Relaxed surfaces of MgEr3Hg4 (Im-3m)

Miller indices refer to the conventional cell with roughly a = 7.0 Å. A slab's termination, or an adsorbate's site, needn't be the most stable one. Unless it was free, the lattice is the bulk crystal's, which may come from another functional.

A (110) slab (9 Er, 12 Hg and 3 Mg atoms), relaxed in LDA with the first 8 atoms held:
24
Lattice="6.1296 0 0 -2.0432 5.779 0 0 0 27.792" pbc="T T F"
Er 0 0 12.645
Hg 3.065 0 12.645
Hg -1.022 2.89 12.645
Mg 2.043 2.89 12.645
Hg 1.022 1.445 15.147
Er 4.086 1.445 15.147
Er 0 4.334 15.147
Hg 3.065 4.334 15.147
Er 2.043 2.89 7.622
Mg 0 0 7.687
Hg 3.065 0 7.727
Hg -1.022 2.89 7.727
Er 4.132 1.412 10.145
Hg 1.083 1.532 10.147
Hg 3.003 4.247 10.147
Er -0.046 4.367 10.145
Mg 0 0 17.604
Hg 3.065 0 17.683
Hg -1.022 2.89 17.683
Er 2.043 2.89 17.674
Hg 0.998 1.412 20.078
Er 4.124 1.418 20.142
Er -0.038 4.361 20.142
Hg 3.088 4.367 20.078

A (211) slab (12 Er, 16 Hg and 4 Mg atoms), relaxed in LDA with the first 16 atoms held:
32
Lattice="6.1296 0 0 0 10.0096 0 0 0 25.3933" pbc="T T F"
Er 2.043 2.502 10.53
Hg 5.108 2.502 10.53
Er 2.043 7.507 10.53
Hg 5.108 7.507 10.53
Er 0 0 11.974
Hg 3.065 0 11.974
Mg 0 5.005 11.974
Hg 3.065 5.005 11.974
Hg 1.022 2.502 13.419
Er 4.086 2.502 13.419
Hg 1.022 7.507 13.419
Er 4.086 7.507 13.419
Mg 2.043 0 14.864
Hg 5.108 0 14.864
Er 2.043 5.005 14.864
Hg 5.108 5.005 14.864
Er 0.065 2.457 7.753
Hg 3.167 2.489 7.794
Hg 3.167 7.521 7.794
Er 0.065 7.553 7.753
Hg 1.12 5.005 8.846
Hg 1.158 0 8.968
Mg 4.145 0 9.02
Er 4.211 5.005 9.065
Er 6.085 2.482 16.361
Er 6.085 7.527 16.361
Hg 2.986 2.489 16.459
Hg 2.986 7.52 16.459
Hg 0.993 0 17.582
Hg 0.931 5.005 17.599
Mg 4.021 5.005 17.567
Er 3.995 0 17.65

A (321) slab (18 Er, 24 Hg and 6 Mg atoms), relaxed in LDA with the first 16 atoms held:
48
Lattice="6.1296 0 0 -2.0432 15.2899 0 0 0 25.684" pbc="T T F"
Er 2.043 1.092 11.423
Hg 5.108 1.092 11.423
Hg 1.022 8.737 11.423
Mg 4.086 8.737 11.423
Er 2.043 6.007 12.369
Hg 5.108 6.007 12.369
Hg 1.022 13.652 12.369
Er 4.086 13.652 12.369
Mg 0 3.276 13.315
Hg 3.065 3.276 13.315
Hg -1.022 10.921 13.315
Er 2.043 10.921 13.315
Hg 1.022 0.546 14.261
Er 4.086 0.546 14.261
Er 0 8.191 14.261
Hg 3.065 8.191 14.261
Hg 5.228 4.283 7.828
Hg 1.163 11.932 7.797
Er 4.168 12.004 7.79
Mg 2.079 4.316 7.879
Er 0.075 1.602 8.607
Er 2.176 9.22 8.588
Hg 3.146 1.671 8.659
Hg -0.959 9.291 8.675
Mg 2.04 14.255 9.436
Hg 3.098 6.534 9.451
Er 0.001 6.584 9.483
Hg -0.983 14.213 9.462
Er 4.113 3.829 10.526
Hg 3.126 11.394 10.503
Er 0.054 11.48 10.498
Hg 0.995 3.784 10.604
Mg 0.005 13.071 15.12
Hg 0.976 5.423 15.204
Er 4.058 5.402 15.18
Hg 3.085 13.109 15.194
Er 2.005 2.698 16.224
Hg 5.103 2.684 16.248
Er 4.107 10.383 16.202
Hg 1.021 10.34 16.264
Hg 5.018 7.583 16.959
Mg 1.958 7.712 17.049
Hg 0.921 15.194 17.007
Er 4.033 15.268 17.097
Hg -1.032 12.629 17.844
Er -0.1 4.934 17.936
Hg 2.925 5.064 17.887
Er 1.963 12.578 17.897

A (111) slab (15 Er, 20 Hg and 5 Mg atoms), relaxed in LDA with the first 12 atoms held:
40
Lattice="10.0096 0 0 5.0048 8.6685 0 0 0 25.496" pbc="T T F"
Hg 0 0 11.726
Hg 5.005 0 11.726
Hg 2.502 4.334 11.726
Hg 7.507 4.334 11.726
Er 2.502 1.445 12.748
Er 7.507 1.445 12.748
Er 5.005 5.779 12.748
Mg 10.01 5.779 12.748
Hg 5.005 2.89 13.77
Hg 10.01 2.89 13.77
Hg 7.507 7.224 13.77
Hg 12.512 7.224 13.77
Hg 10.014 2.843 7.876
Hg 12.555 7.243 7.876
Er 2.589 4.284 8.729
Er 5.007 0.08 8.753
Er 7.439 4.292 8.753
Mg 5.055 8.639 8.829
Hg 9.958 5.809 9.489
Hg 2.496 1.412 9.617
Hg 7.518 1.438 9.575
Hg 5.03 5.801 9.617
Mg 4.998 2.894 10.625
Er 10.003 2.944 10.73
Er 7.552 7.198 10.682
Er 12.462 7.203 10.73
Mg 10.001 0.005 14.697
Er 7.55 4.367 14.811
Er 12.447 4.372 14.782
Er 10.002 8.615 14.811
Hg 2.518 1.429 15.889
Hg 7.5 1.449 15.856
Hg 5.026 5.774 15.889
Hg 9.964 5.806 15.981
Mg 5.055 2.86 16.617
Er 10.012 2.835 16.788
Er 12.561 7.249 16.788
Er 7.446 7.259 16.756
Hg 10.002 0.005 17.543
Hg 2.615 4.269 17.63
